Relaxed surfaces of Pt15AlSn4 (P4/mmm)

Miller indices refer to the conventional cell with roughly a = 4.0 Å, c = 20.0 Å. A slab's termination, or an adsorbate's site, needn't be the most stable one. Unless it was free, the lattice is the bulk crystal's, which may come from another functional.

A (115) slab (5 Al, 75 Pt and 20 Sn atoms), relaxed in r2SCAN:
100
Lattice="5.6516 0 0 2.8258 24.5053 0 0 0 23.6683" pbc="T T F"
Sn 2.826 3.196 7.03
Sn 5.652 8.151 6.977
Sn 2.826 13.087 6.995
Sn 5.652 18.024 7.104
Pt 5.652 3.213 7.247
Pt 1.423 5.696 7.227
Pt 4.229 5.696 7.227
Pt 2.826 8.152 7.213
Pt 1.404 10.626 7.217
Pt 4.248 10.626 7.217
Pt 5.652 13.088 7.224
Pt 1.377 0.694 7.277
Pt 4.274 0.694 7.277
Pt 4.232 15.561 7.251
Pt 7.071 15.561 7.251
Pt 2.826 18.029 7.304
Pt 4.242 20.533 7.378
Pt 7.061 20.533 7.378
Pt 5.652 22.842 7.35
Al 2.826 22.858 7.399
Pt 2.826 1.614 9.544
Sn 5.652 1.61 9.488
Pt 1.419 4.071 9.535
Pt 4.233 4.071 9.535
Sn 2.826 6.533 9.455
Pt 5.652 6.541 9.525
Pt 1.407 8.987 9.519
Pt 4.245 8.987 9.519
Pt 2.826 11.462 9.516
Sn 5.652 11.452 9.451
Pt 4.234 13.912 9.528
Pt 7.069 13.912 9.528
Sn 2.826 16.389 9.487
Al 5.652 21.23 9.526
Pt 5.652 16.416 9.563
Pt 4.243 18.881 9.616
Pt 7.06 18.881 9.616
Pt 2.826 21.231 9.597
Pt 4.242 23.604 9.562
Pt 7.061 23.604 9.562
Pt 1.412 2.444 11.844
Pt 4.24 2.444 11.844
Pt 2.826 4.908 11.84
Sn 5.652 4.906 11.843
Pt 1.413 7.365 11.834
Pt 4.239 7.365 11.834
Sn 2.826 9.823 11.825
Pt 5.652 9.821 11.829
Pt 4.238 12.286 11.824
Pt 7.065 12.286 11.824
Pt 2.826 14.774 11.822
Sn 5.652 14.757 11.819
Al 2.826 19.617 11.834
Pt 5.652 19.617 11.834
Pt 4.238 21.963 11.796
Pt 7.065 21.963 11.796
Pt 2.826 24.461 11.846
Sn 5.652 24.478 11.849
Pt 4.238 17.272 11.872
Pt 7.065 17.272 11.872
Pt 1.408 0.817 14.14
Pt 4.244 0.817 14.14
Pt 1.419 5.743 14.15
Pt 4.233 5.743 14.15
Pt 2.826 8.188 14.144
Pt 1.407 10.658 14.133
Pt 4.245 10.658 14.133
Pt 5.652 13.116 14.124
Pt 4.242 15.631 14.107
Pt 7.061 15.631 14.107
Pt 2.826 18.004 14.071
Al 5.652 18.004 14.142
Pt 4.243 20.354 14.052
Pt 7.06 20.354 14.052
Pt 5.652 22.819 14.105
Sn 2.826 3.278 14.217
Pt 5.652 3.268 14.152
Sn 5.652 8.196 14.213
Sn 2.826 13.12 14.18
Sn 2.826 22.846 14.182
Al 2.826 16.377 16.269
Pt 5.652 16.393 16.318
Pt 4.242 18.702 16.29
Pt 7.061 18.702 16.29
Pt 2.826 1.642 16.444
Pt 1.403 9.034 16.441
Pt 4.249 9.034 16.441
Pt 2.826 11.517 16.421
Pt 4.203 14.035 16.391
Pt 7.1 14.035 16.391
Pt 2.826 21.206 16.365
Pt 4.232 23.674 16.417
Pt 7.071 23.674 16.417
Pt 1.422 4.103 16.451
Pt 4.23 4.103 16.451
Pt 5.652 6.577 16.455
Sn 5.652 11.533 16.639
Sn 5.652 21.211 16.564
Sn 5.652 1.642 16.673
Sn 2.826 6.578 16.691

A (113) slab (4 Al, 60 Pt and 16 Sn atoms), relaxed in r2SCAN:
80
Lattice="5.6516 0 0 2.8258 21.7427 0 0 0 24.2574" pbc="T T F"
Sn 5.652 2.285 7.17
Pt 2.826 2.407 7.28
Pt 4.259 13.223 7.432
Pt 7.045 13.223 7.432
Sn 2.826 10.861 7.539
Pt 1.466 0.038 7.798
Pt 4.186 0.038 7.798
Pt 5.652 10.908 7.791
Pt 1.402 8.606 8.249
Pt 4.25 8.606 8.249
Pt 2.826 19.587 8.271
Al 5.652 19.597 8.326
Sn 5.652 6.273 8.527
Sn 2.826 15.157 8.742
Pt 2.826 6.271 8.77
Pt 4.27 17.442 8.866
Pt 7.033 17.442 8.866
Pt 1.388 3.907 9.072
Pt 4.263 3.907 9.072
Pt 5.652 14.894 9.117
Sn 2.826 1.473 9.786
Pt 5.652 1.428 9.867
Pt 4.223 12.443 9.951
Pt 7.08 12.443 9.951
Pt 2.826 10.033 10.256
Sn 5.652 10.01 10.315
Pt 4.242 20.639 10.348
Pt 7.062 20.639 10.348
Al 2.826 18.452 10.827
Pt 1.413 7.681 10.902
Pt 4.238 7.681 10.902
Pt 5.652 5.249 11.136
Pt 5.652 18.352 11.102
Sn 2.826 5.179 11.235
Pt 4.214 16.013 11.247
Pt 7.09 16.013 11.247
Pt 1.405 2.852 11.823
Pt 4.246 2.852 11.823
Sn 5.652 13.755 11.845
Pt 2.826 13.673 11.981
Pt 2.826 0.357 12.276
Sn 5.652 0.275 12.412
Pt 4.246 11.178 12.434
Pt 7.057 11.178 12.434
Sn 2.826 8.851 13.023
Pt 4.264 19.76 13.011
Pt 7.04 19.76 13.011
Pt 5.652 8.782 13.121
Pt 2.826 17.421 13.155
Pt 1.413 6.35 13.355
Pt 4.238 6.35 13.355
Al 5.652 17.321 13.43
Sn 5.652 4.021 13.942
Pt 4.236 15.134 13.91
Pt 7.067 15.134 13.91
Pt 2.826 3.998 14.002
Pt 1.428 1.587 14.307
Pt 4.223 1.587 14.307
Pt 5.652 12.602 14.391
Sn 2.826 12.557 14.472
Pt 2.826 20.879 15.141
Pt 1.388 10.124 15.185
Pt 4.263 10.124 15.185
Pt 4.207 18.331 15.391
Pt 7.096 18.331 15.391
Pt 2.826 7.759 15.487
Sn 5.652 20.616 15.515
Sn 5.652 7.757 15.73
Al 2.826 16.176 15.931
Pt 1.402 5.424 16.008
Pt 4.25 5.424 16.008
Pt 5.652 16.186 15.986
Pt 5.652 3.122 16.467
Pt 4.186 13.992 16.46
Pt 7.118 13.992 16.46
Sn 2.826 3.169 16.719
Pt 1.393 0.807 16.825
Pt 4.259 0.807 16.825
Pt 2.826 11.624 16.977
Sn 5.652 11.745 17.087

A (112) slab (4 Al, 60 Pt and 16 Sn atoms), relaxed in r2SCAN with the first 30 atoms held:
80
Lattice="5.6516 0 0 0 20.8043 0 0 0 25.6661" pbc="T T F"
Pt 1.413 19.917 10.875
Pt 4.239 19.917 10.875
Sn 0 5.369 11.173
Pt 2.826 5.38 11.176
Pt 1.413 11.624 11.471
Pt 4.239 11.624 11.471
Pt 0 17.734 11.727
Al 2.826 17.734 11.727
Pt 1.413 3.039 11.984
Pt 4.239 3.039 11.984
Sn 0 9.294 12.281
Pt 2.826 9.283 12.278
Pt 1.413 15.551 12.579
Pt 4.239 15.551 12.579
Pt 0 0.71 12.794
Sn 2.826 0.673 12.784
Pt 1.413 6.948 13.087
Pt 4.239 6.948 13.087
Sn 0 13.222 13.39
Pt 2.826 13.186 13.38
Pt 1.413 19.149 13.595
Pt 4.239 19.149 13.595
Pt 0 4.613 13.896
Sn 2.826 4.602 13.893
Pt 1.413 10.857 14.19
Pt 4.239 10.857 14.19
Al 0 16.966 14.447
Pt 2.826 16.966 14.447
Pt 1.413 2.271 14.703
Pt 4.239 2.271 14.703
Pt 1.376 16.853 7.375
Pt 4.275 16.853 7.375
Sn 0 14.467 7.763
Pt 2.826 14.576 7.983
Pt 1.396 20.513 8.281
Pt 4.256 20.513 8.281
Sn 2.826 6.028 8.483
Pt 0 6.08 8.638
Pt 1.425 12.335 8.745
Pt 4.226 12.335 8.745
Al 0 18.426 8.972
Pt 2.826 18.38 9.1
Pt 1.41 3.79 9.268
Pt 4.242 3.79 9.268
Sn 2.826 10.054 9.418
Pt 0 10.054 9.571
Sn 0 1.526 9.754
Pt 1.408 16.233 9.947
Pt 4.244 16.233 9.947
Pt 2.826 1.48 10.022
Pt 1.433 7.787 10.278
Pt 4.219 7.787 10.278
Sn 2.826 13.9 10.636
Pt 0 13.931 10.659
Pt 0 8.497 15.034
Sn 2.826 8.518 15.011
Pt 1.45 14.659 15.351
Pt 4.201 14.659 15.351
Sn 0 20.779 15.481
Pt 2.826 20.769 15.458
Pt 1.399 6.139 15.726
Pt 4.253 6.139 15.726
Pt 0 12.405 16.077
Sn 2.826 12.427 16.264
Pt 1.45 18.46 16.405
Pt 4.202 18.46 16.405
Pt 2.826 3.853 16.686
Al 2.826 16.315 16.833
Pt 1.42 10.142 16.888
Pt 4.232 10.142 16.888
Pt 0 16.285 16.872
Sn 0 3.813 17.024
Pt 1.421 1.558 17.421
Pt 4.23 1.558 17.421
Pt 2.826 7.948 17.639
Sn 0 8.012 17.904
Pt 0 20.115 18.067
Sn 2.826 20.121 18.215
Pt 1.448 5.711 18.332
Pt 4.203 5.711 18.332

A (001) slab (1 Al, 15 Pt and 4 Sn atoms), relaxed in r2SCAN with the first 8 atoms held:
20
Lattice="3.9963 0 0 0 3.9963 0 0 0 32.2814" pbc="T T F"
Pt 0 0 12.938
Sn 1.998 1.998 12.9
Pt 1.998 0 14.959
Pt 0 1.998 14.959
Pt 0 0 16.993
Sn 1.998 1.998 16.982
Pt 1.998 0 19.021
Pt 0 1.998 19.021
Pt 1.998 0 7.241
Pt 0 1.998 7.241
Al 1.998 1.998 8.913
Pt 0 0 9.039
Pt 1.998 0 10.877
Pt 0 1.998 10.877
Pt 0 0 21.041
Sn 1.998 1.998 21.08
Pt 1.998 0 23.085
Pt 0 1.998 23.085
Pt 0 0 25.014
Sn 1.998 1.998 25.297
